Relaxed crystal structures

Ni16P32S (R3), no spin, relaxed in r2SCAN:
{"group": "R3", "cell": {"a": 15.532, "c": 9.573}, "sites": [["S", "3a", 0, 0, 0.3779], ["P", "3a", 0, 0, 0.0531], ["P", "3a", 0, 0, 0.6035], ["Ni", "3a", 0, 0, 0.839], ["Ni", "9b", 0.6683, 0.8329, 0.333], ["Ni", "9b", 0.9149, 0.8313, 0.336], ["Ni", "9b", 0.25, 0.0002, -0.0004], ["Ni", "9b", 0.7469, 0.0008, 0.0009], ["Ni", "9b", 0.0846, 0.1669, 0.6622], ["P", "9b", 0.6681, 0.8346, 0.7179], ["P", "9b", 0.3333, 0.167, 0.2826], ["P", "9b", 0.8629, 0.0089, 0.8576], ["P", "9b", 0.1294, 0.9923, 0.1394], ["P", "9b", 0.5463, 0.8385, 0.2049], ["P", "9b", 0.4534, 0.1591, 0.7953], ["P", "9b", 0.0432, 0.8369, 0.2061], ["P", "9b", 0.9546, 0.1631, 0.7943], ["P", "9b", 0.044, 0.3392, 0.206], ["P", "9b", 0.9526, 0.6585, 0.7948]]}

Ni16P32Se (R3), no spin, relaxed in r2SCAN:
{"group": "R3", "cell": {"a": 15.562, "c": 9.601}, "sites": [["Se", "3a", 0, 0, 0.3733], ["P", "3a", 0, 0, 0.0591], ["P", "3a", 0, 0, 0.6125], ["Ni", "3a", 0, 0, 0.8463], ["Ni", "9b", 0.6685, 0.833, 0.333], ["Ni", "9b", 0.9127, 0.827, 0.3355], ["Ni", "9b", 0.25, 0.0005, -0.0007], ["Ni", "9b", 0.7474, 0.001, 0.0005], ["Ni", "9b", 0.0851, 0.1676, 0.6625], ["P", "9b", 0.6682, 0.8347, 0.7176], ["P", "9b", 0.3354, 0.1678, 0.2815], ["P", "9b", 0.8631, 0.0089, 0.8574], ["P", "9b", 0.1306, 0.9927, 0.1404], ["P", "9b", 0.5468, 0.839, 0.2049], ["P", "9b", 0.4532, 0.1585, 0.7955], ["P", "9b", 0.0432, 0.8367, 0.2057], ["P", "9b", 0.9542, 0.1629, 0.794], ["P", "9b", 0.0439, 0.339, 0.206], ["P", "9b", 0.9528, 0.6586, 0.7946]]}

Ni4P8N (P1), no spin, relaxed in r2SCAN:
{"group": "P1", "cell": {"a": 5.562, "b": 5.668, "c": 5.544, "alpha": 84.18, "beta": 88.49, "gamma": 87.54}, "sites": [["N", "1a", 0.09, 0.68, 0.64], ["Ni", "1a", 0.0208, 0.006, 0.0276], ["Ni", "1a", 0.5202, 0.5011, -0.0059], ["Ni", "1a", 0.5236, 0.0017, 0.5075], ["Ni", "1a", 0.9832, 0.4651, 0.4489], ["P", "1a", 0.3925, 0.382, 0.3729], ["P", "1a", 0.1432, 0.6477, 0.9333], ["P", "1a", 0.6412, 0.8851, 0.1244], ["P", "1a", 0.8803, 0.1263, 0.6295], ["P", "1a", 0.6127, 0.5948, 0.5945], ["P", "1a", 0.8946, 0.3752, 0.0922], ["P", "1a", 0.401, 0.1241, 0.8939], ["P", "1a", 0.1482, 0.9167, 0.444]]}
